Relaxed structures: MgS0.75Te0.25/Hg0.25Mg0.75Se on InP(001)

Each layer is strained to the substrate's lattice, and an alloy is one quasirandom cell.

A superlattice of the two layers (Hg7Mg41S18Se24Te6), relaxed in r2SCAN:
96
Lattice="8.3226 0 0 0 8.3226 0 0 0 35.6875" pbc="T T T"
Mg 0.149 4.119 0.586
Mg 4.024 4.152 0.687
Mg 8.296 0.058 0.767
Mg 4.194 0.008 0.86
S 2.044 0.043 2.107
S 2.045 4.114 2.115
S 6.288 0.053 2.233
Te 6.29 4.111 2.219
Mg 1.913 6.245 3.369
Mg 2.069 2.069 3.543
Mg 6.431 6.409 3.674
Mg 6.259 1.919 3.853
S 4.061 2.056 5.032
S 0.119 6.266 5.046
Te 4.069 6.258 5.027
S 0.112 2.052 5.056
Mg 0.182 4.157 6.392
Mg 0.21 8.321 6.426
Mg 3.985 3.986 6.547
Mg 3.977 0.168 6.577
S 2.048 0.023 8.029
Te 6.288 0.017 8.024
S 2.042 4.135 8.028
Te 6.28 4.15 8.022
Mg 2.048 2.058 9.398
Mg 2.078 6.264 9.362
Mg 6.241 2.088 9.795
Mg 6.239 6.241 9.771
S 0.11 2.049 10.895
S 4.03 2.04 10.893
S 0.121 6.283 10.901
S 4.035 6.283 10.894
Mg 0.212 4.15 12.132
Mg 3.925 4.162 12.146
Mg 0.064 0.028 12.281
Mg 4.084 0.001 12.314
S 6.256 0.042 13.577
Te 6.238 4.129 13.577
S 2.051 0.032 13.723
S 2.059 4.127 13.71
Mg 1.937 6.239 14.981
Mg 6.386 6.42 15.044
Mg 2.078 2.077 15.126
Mg 6.226 1.914 15.186
S 4.149 2.053 16.538
S 8.317 2.127 16.468
S 0.005 6.193 16.486
Te 4.147 6.264 16.581
Mg 8.283 4.15 17.886
Hg 8.32 0.007 17.967
Mg 4.157 0.186 18.105
Mg 4.201 3.969 18.067
Se 2.037 4.115 19.416
Se 6.294 4.119 19.531
Se 2.097 0.032 19.568
Se 6.208 0.036 19.616
Mg 6.25 6.214 21.018
Mg 6.285 2.106 21.11
Hg 2.091 6.179 21.105
Hg 2.037 2.133 21.196
Se 4.265 6.231 22.638
Se 8.233 6.234 22.644
Se 4.253 2.087 22.68
Se 8.229 2.088 22.758
Mg 4.189 4.171 24.149
Mg 4.185 8.309 24.144
Mg 8.299 4.195 24.188
Mg 8.304 8.29 24.178
Se 2.096 4.258 25.608
Se 2.093 8.246 25.622
Se 6.228 4.168 25.687
Se 6.234 8.309 25.694
Hg 2.099 2.098 27.189
Mg 6.225 2.082 27.16
Mg 2.095 6.245 27.224
Mg 6.221 6.232 27.191
Se 8.241 2.162 28.723
Se 8.305 6.145 28.664
Se 4.172 6.229 28.72
Se 4.25 2.094 28.78
Mg 4.209 8.302 30.208
Hg 8.236 8.299 30.24
Mg 4.198 4.183 30.27
Mg 8.292 4.177 30.305
Se 2.094 4.178 31.717
Se 2.137 8.306 31.683
Se 6.233 4.179 31.84
Se 6.135 8.3 31.885
Hg 2.133 2.049 33.333
Mg 6.212 2.091 33.327
Mg 6.233 6.227 33.387
Hg 2.102 6.276 33.384
Se 8.267 2.039 34.842
Se 8.269 6.288 34.946
Se 4.235 2.041 34.96
Se 4.228 6.279 34.991
